Relaxed surfaces of Ga3Co4Ni4O16 (P-4m2)

Miller indices refer to the conventional cell with roughly a = 5.7 Å, c = 8.0 Å. A slab's termination, or an adsorbate's site, needn't be the most stable one. Unless it was free, the lattice is the bulk crystal's, which may come from another functional.

A (001) slab (16 Co, 12 Ga, 16 Ni and 64 O atoms), relaxed in r2SCAN:
108
Lattice="8.1386 0 0 0 8.1386 0 0 0 28.1374" pbc="T T F"
O 4.95 0.88 7.063
O 7.258 3.189 7.063
O 0.88 4.95 7.063
O 3.189 7.258 7.063
Co 3.049 1.021 7.178
O 1.184 1.184 7.193
O 2.886 2.886 7.193
Co 1.021 3.049 7.178
Co 7.118 5.09 7.178
O 5.253 5.253 7.193
O 6.955 6.955 7.193
Co 5.09 7.118 7.178
Ga 6.104 2.035 7.969
Ga 2.035 6.104 7.969
Ni 1.01 1.01 9.067
O 7.166 0.973 9.137
O 2.994 1.075 9.063
O 1.075 2.994 9.063
Ni 3.059 3.059 9.067
O 5.042 3.097 9.137
O 3.097 5.042 9.137
Ni 5.079 5.079 9.067
O 7.063 5.145 9.063
O 5.145 7.063 9.063
Ni 7.128 7.128 9.067
O 0.973 7.166 9.137
Ga 4.069 0 10.095
Ga 0 4.069 10.095
O 0.963 0.963 11.033
O 3.106 3.106 11.033
O 5.032 5.032 11.033
O 7.176 7.176 11.033
Ni 7.112 1.027 11.1
Ni 5.096 3.043 11.1
Ni 3.043 5.096 11.1
Ni 1.027 7.112 11.1
O 5.132 1.062 11.159
O 7.076 3.007 11.159
O 1.062 5.132 11.159
O 3.007 7.076 11.159
Ga 2.035 2.035 12.122
Ga 6.104 6.104 12.122
O 6.963 1.176 12.961
O 5.245 2.893 12.961
O 2.893 5.245 12.961
O 1.176 6.963 12.961
Co 5.116 1.047 13.061
Co 7.092 3.022 13.061
Co 1.047 5.116 13.061
Co 3.022 7.092 13.061
O 3.142 0.927 13.162
O 0.927 3.142 13.162
O 7.211 4.997 13.162
O 4.997 7.211 13.162
O 4.997 0.927 14.975
O 7.211 3.142 14.975
O 0.927 4.997 14.975
O 3.142 7.211 14.975
Co 3.022 1.047 15.076
Co 1.047 3.022 15.076
Co 7.092 5.116 15.076
Co 5.116 7.092 15.076
O 1.176 1.176 15.177
O 2.893 2.893 15.177
O 5.245 5.245 15.177
O 6.963 6.963 15.177
Ga 6.104 2.035 16.016
Ga 2.035 6.104 16.016
Ni 1.027 1.027 17.038
O 3.007 1.062 16.978
O 1.062 3.007 16.978
Ni 3.043 3.043 17.038
Ni 5.096 5.096 17.038
O 7.076 5.132 16.978
O 5.132 7.076 16.978
Ni 7.112 7.112 17.038
O 7.176 0.963 17.105
O 5.032 3.106 17.105
O 3.106 5.032 17.105
O 0.963 7.176 17.105
Ga 4.069 0 18.043
Ga 0 4.069 18.043
O 0.973 0.973 19
O 3.097 3.097 19
O 5.042 5.042 19
O 7.166 7.166 19
Ni 7.128 1.01 19.07
O 5.145 1.075 19.074
O 7.063 2.994 19.074
Ni 5.079 3.059 19.07
O 1.075 5.145 19.074
Ni 3.059 5.079 19.07
Ni 1.01 7.128 19.07
O 2.994 7.063 19.074
Ga 2.035 2.035 20.169
Ga 6.104 6.104 20.169
O 6.955 1.184 20.944
O 5.253 2.886 20.944
O 2.886 5.253 20.944
O 1.184 6.955 20.944
Co 5.09 1.021 20.959
Co 7.118 3.049 20.959
Co 1.021 5.09 20.959
Co 3.049 7.118 20.959
O 3.189 0.88 21.074
O 0.88 3.189 21.074
O 7.258 4.95 21.074
O 4.95 7.258 21.074

A (001) slab with OH added as an adsorbate (16 Co, 12 Ga, 1 H, 16 Ni and 65 O atoms, net moment 1.1 μB), relaxed in r2SCAN with the first 54 atoms held:
110
Lattice="8.1386 0 0 0 8.1386 0 0 0 28.1374" pbc="T T F"
O 4.95 0.88 5.813
O 7.258 3.189 5.813
O 0.88 4.95 5.813
O 3.189 7.258 5.813
Co 3.049 1.021 5.928
O 1.184 1.184 5.943
O 2.886 2.886 5.943
Co 1.021 3.049 5.928
Co 7.118 5.09 5.928
O 5.253 5.253 5.943
O 6.955 6.955 5.943
Co 5.09 7.118 5.928
Ga 6.104 2.035 6.719
Ga 2.035 6.104 6.719
Ni 1.01 1.01 7.817
O 2.994 1.075 7.813
O 1.075 2.994 7.813
Ni 3.059 3.059 7.817
Ni 5.079 5.079 7.817
O 7.063 5.145 7.813
O 5.145 7.063 7.813
Ni 7.128 7.128 7.817
O 7.166 0.973 7.887
O 5.042 3.097 7.887
O 3.097 5.042 7.887
O 0.973 7.166 7.887
Ga 4.069 0 8.845
Ga 0 4.069 8.845
O 0.963 0.963 9.783
Ni 7.112 1.027 9.85
Ni 5.096 3.043 9.85
O 3.106 3.106 9.783
O 5.032 5.032 9.783
Ni 3.043 5.096 9.85
Ni 1.027 7.112 9.85
O 7.176 7.176 9.783
O 5.132 1.062 9.909
O 7.076 3.007 9.909
O 1.062 5.132 9.909
O 3.007 7.076 9.909
Ga 2.035 2.035 10.872
Ga 6.104 6.104 10.872
O 6.963 1.176 11.711
O 5.245 2.893 11.711
O 2.893 5.245 11.711
O 1.176 6.963 11.711
Co 5.116 1.047 11.811
Co 7.092 3.022 11.811
Co 1.047 5.116 11.811
Co 3.022 7.092 11.811
O 3.142 0.927 11.912
O 0.927 3.142 11.912
O 7.211 4.997 11.912
O 4.997 7.211 11.912
O 4.998 0.931 13.724
O 7.211 3.146 13.722
O 0.926 4.998 13.724
O 3.146 7.214 13.724
Co 3.024 1.048 13.825
Co 1.046 3.023 13.824
Co 7.096 5.116 13.831
Co 5.119 7.093 13.823
O 1.175 1.17 13.942
O 2.888 2.888 13.9
O 5.248 5.24 13.947
O 6.967 6.956 13.917
Ga 6.08 2.068 14.759
Ga 2.003 6.141 14.759
O 3.034 1.057 15.718
O 1.072 2.986 15.74
O 7.103 5.119 15.728
O 5.157 7.062 15.732
Ni 1.028 1.049 15.787
Ni 3.046 3.07 15.776
O 5.018 3.169 15.827
Ni 5.104 5.12 15.791
Ni 7.112 7.141 15.784
O 0.926 7.244 15.807
O 7.14 1.024 15.878
O 3.079 5.086 15.862
Ga 8.119 4.035 16.816
Ga 4.057 8.115 16.79
O 0.987 1.014 17.715
O 5.061 5.09 17.72
Ni 7.104 1.05 17.81
O 5.092 1.075 17.822
Ni 5.078 3.087 17.816
O 3.112 3.163 17.763
Ni 3.039 5.107 17.793
O 1.029 5.16 17.814
O 2.978 7.039 17.82
Ni 0.983 7.163 17.849
O 7.141 7.251 17.757
O 7.04 2.97 17.869
Ga 2.044 2.052 18.898
Ga 6.106 6.137 18.917
O 6.94 1.141 19.648
O 2.874 5.236 19.636
Co 5.075 1.016 19.688
O 5.248 2.88 19.686
O 0.855 3.203 19.735
Co 1.004 5.094 19.691
Co 3.03 7.111 19.715
O 3.175 0.887 19.805
Co 7.086 3.032 19.836
O 7.239 4.979 19.837
O 1.186 6.941 19.775
O 4.936 7.263 19.823
O 7.039 2.932 21.584
H 6.971 3.849 21.89

A (001) slab with O2H added as an adsorbate (16 Co, 12 Ga, 1 H, 16 Ni and 66 O atoms, net moment 0.4 μB), relaxed in r2SCAN with the first 54 atoms held:
111
Lattice="8.1386 0 0 0 8.1386 0 0 0 28.1374" pbc="T T F"
O 4.95 0.88 5.813
O 7.258 3.189 5.813
O 0.88 4.95 5.813
O 3.189 7.258 5.813
Co 3.049 1.021 5.928
O 1.184 1.184 5.943
O 2.886 2.886 5.943
Co 1.021 3.049 5.928
Co 7.118 5.09 5.928
O 5.253 5.253 5.943
O 6.955 6.955 5.943
Co 5.09 7.118 5.928
Ga 6.104 2.035 6.719
Ga 2.035 6.104 6.719
Ni 1.01 1.01 7.817
O 2.994 1.075 7.813
O 1.075 2.994 7.813
Ni 3.059 3.059 7.817
Ni 5.079 5.079 7.817
O 7.063 5.145 7.813
O 5.145 7.063 7.813
Ni 7.128 7.128 7.817
O 7.166 0.973 7.887
O 5.042 3.097 7.887
O 3.097 5.042 7.887
O 0.973 7.166 7.887
Ga 4.069 0 8.845
Ga 0 4.069 8.845
O 0.963 0.963 9.783
Ni 7.112 1.027 9.85
Ni 5.096 3.043 9.85
O 3.106 3.106 9.783
O 5.032 5.032 9.783
Ni 3.043 5.096 9.85
Ni 1.027 7.112 9.85
O 7.176 7.176 9.783
O 5.132 1.062 9.909
O 7.076 3.007 9.909
O 1.062 5.132 9.909
O 3.007 7.076 9.909
Ga 2.035 2.035 10.872
Ga 6.104 6.104 10.872
O 6.963 1.176 11.711
O 5.245 2.893 11.711
O 2.893 5.245 11.711
O 1.176 6.963 11.711
Co 5.116 1.047 11.811
Co 7.092 3.022 11.811
Co 1.047 5.116 11.811
Co 3.022 7.092 11.811
O 3.142 0.927 11.912
O 0.927 3.142 11.912
O 7.211 4.997 11.912
O 4.997 7.211 11.912
O 4.995 0.925 13.722
O 7.209 3.14 13.724
O 0.927 4.997 13.726
O 3.138 7.207 13.728
Co 3.018 1.046 13.824
Co 1.045 3.021 13.825
Co 7.089 5.116 13.824
Co 5.114 7.09 13.825
O 1.179 1.181 13.898
O 2.891 2.897 13.948
O 5.246 5.251 13.9
O 6.963 6.964 13.949
Ga 6.106 2.022 14.756
Ga 2.035 6.093 14.771
O 2.998 1.06 15.728
O 1.046 3.004 15.725
O 7.066 5.126 15.726
O 5.122 7.074 15.725
O 7.161 0.941 15.849
Ni 1.011 1.01 15.784
Ni 3.025 3.022 15.797
Ni 5.084 5.077 15.782
Ni 7.094 7.091 15.798
O 5.031 3.075 15.855
O 3.097 5.005 15.861
O 0.952 7.149 15.87
Ga 4.08 0.014 16.794
Ga 0.005 4.08 16.794
O 3.073 3.064 17.736
O 7.137 7.136 17.736
O 0.938 0.933 17.782
Ni 7.107 1.01 17.777
O 5.152 1.083 17.826
Ni 5.089 3.029 17.771
O 7.098 3.017 17.847
O 5.023 4.991 17.774
Ni 3.058 5.065 17.823
O 1.088 5.166 17.821
Ni 1.006 7.118 17.816
O 3.007 7.065 17.817
Ga 2.017 2.014 18.946
Ga 6.088 6.082 18.941
O 6.978 1.163 19.581
O 5.229 2.917 19.569
Co 1.01 5.076 19.71
O 2.888 5.255 19.683
O 1.188 6.961 19.664
Co 3.069 7.135 19.696
O 3.201 0.883 19.829
Co 5.15 1.076 19.807
Co 7.075 3.003 19.753
O 0.877 3.183 19.84
O 4.956 7.259 19.833
O 7.247 4.941 19.853
O 5.489 1.411 21.574
O 6.495 2.493 21.648
H 5.93 3.223 21.952

A (001) slab with O2H added as an adsorbate (16 Co, 12 Ga, 1 H, 16 Ni and 66 O atoms, net moment 1.4 μB), relaxed in r2SCAN with the first 54 atoms held:
111
Lattice="8.1386 0 0 0 8.1386 0 0 0 28.1374" pbc="T T F"
O 4.95 0.88 5.813
O 7.258 3.189 5.813
O 0.88 4.95 5.813
O 3.189 7.258 5.813
Co 3.049 1.021 5.928
O 1.184 1.184 5.943
O 2.886 2.886 5.943
Co 1.021 3.049 5.928
Co 7.118 5.09 5.928
O 5.253 5.253 5.943
O 6.955 6.955 5.943
Co 5.09 7.118 5.928
Ga 6.104 2.035 6.719
Ga 2.035 6.104 6.719
Ni 1.01 1.01 7.817
O 2.994 1.075 7.813
O 1.075 2.994 7.813
Ni 3.059 3.059 7.817
Ni 5.079 5.079 7.817
O 7.063 5.145 7.813
O 5.145 7.063 7.813
Ni 7.128 7.128 7.817
O 7.166 0.973 7.887
O 5.042 3.097 7.887
O 3.097 5.042 7.887
O 0.973 7.166 7.887
Ga 4.069 0 8.845
Ga 0 4.069 8.845
O 0.963 0.963 9.783
Ni 7.112 1.027 9.85
Ni 5.096 3.043 9.85
O 3.106 3.106 9.783
O 5.032 5.032 9.783
Ni 3.043 5.096 9.85
Ni 1.027 7.112 9.85
O 7.176 7.176 9.783
O 5.132 1.062 9.909
O 7.076 3.007 9.909
O 1.062 5.132 9.909
O 3.007 7.076 9.909
Ga 2.035 2.035 10.872
Ga 6.104 6.104 10.872
O 6.963 1.176 11.711
O 5.245 2.893 11.711
O 2.893 5.245 11.711
O 1.176 6.963 11.711
Co 5.116 1.047 11.811
Co 7.092 3.022 11.811
Co 1.047 5.116 11.811
Co 3.022 7.092 11.811
O 3.142 0.927 11.912
O 0.927 3.142 11.912
O 7.211 4.997 11.912
O 4.997 7.211 11.912
O 5.003 0.931 13.726
O 7.215 3.137 13.723
O 0.925 4.998 13.725
O 3.141 7.221 13.724
Co 3.024 1.053 13.822
Co 1.047 3.028 13.828
Co 7.09 5.116 13.823
Co 5.118 7.093 13.823
O 1.176 1.181 13.942
O 2.889 2.901 13.917
O 5.238 5.245 13.947
O 6.955 6.954 13.883
Ga 6.127 2.022 14.766
Ga 2.064 6.083 14.759
O 3.008 1.094 15.729
O 1.054 3.028 15.728
O 7.057 5.133 15.736
O 5.132 7.102 15.72
Ni 1.049 1.041 15.794
Ni 3.067 3.055 15.781
O 3.168 5.009 15.797
Ni 5.115 5.105 15.79
Ni 7.139 7.126 15.775
O 7.217 0.976 15.866
O 5.083 3.087 15.88
O 1.01 7.167 15.866
Ga 8.114 4.058 16.805
Ga 4.045 8.125 16.782
O 1.008 1.005 17.733
O 5.09 5.06 17.723
O 5.14 1.039 17.813
Ni 7.144 1.018 17.812
Ni 5.113 3.044 17.808
O 3.169 3.079 17.752
O 1.08 5.101 17.824
Ni 1.034 7.119 17.8
O 2.968 7.064 17.828
O 7.229 7.205 17.787
O 7.051 2.968 17.865
Ni 3.092 5.062 17.866
Ga 2.081 2.036 18.899
Ga 6.126 6.119 18.912
O 6.955 1.152 19.649
O 5.223 2.875 19.646
O 1.16 6.964 19.643
Co 5.084 1.002 19.678
Co 1.023 5.106 19.713
Co 3.035 7.113 19.728
O 3.196 0.886 19.837
Co 7.096 3.023 19.789
O 7.268 4.941 19.781
O 2.858 5.277 19.822
O 4.951 7.253 19.809
O 0.925 3.155 19.868
H 0.706 2.948 21.396
O 7.004 2.925 21.578
O 0.065 2.914 22.197
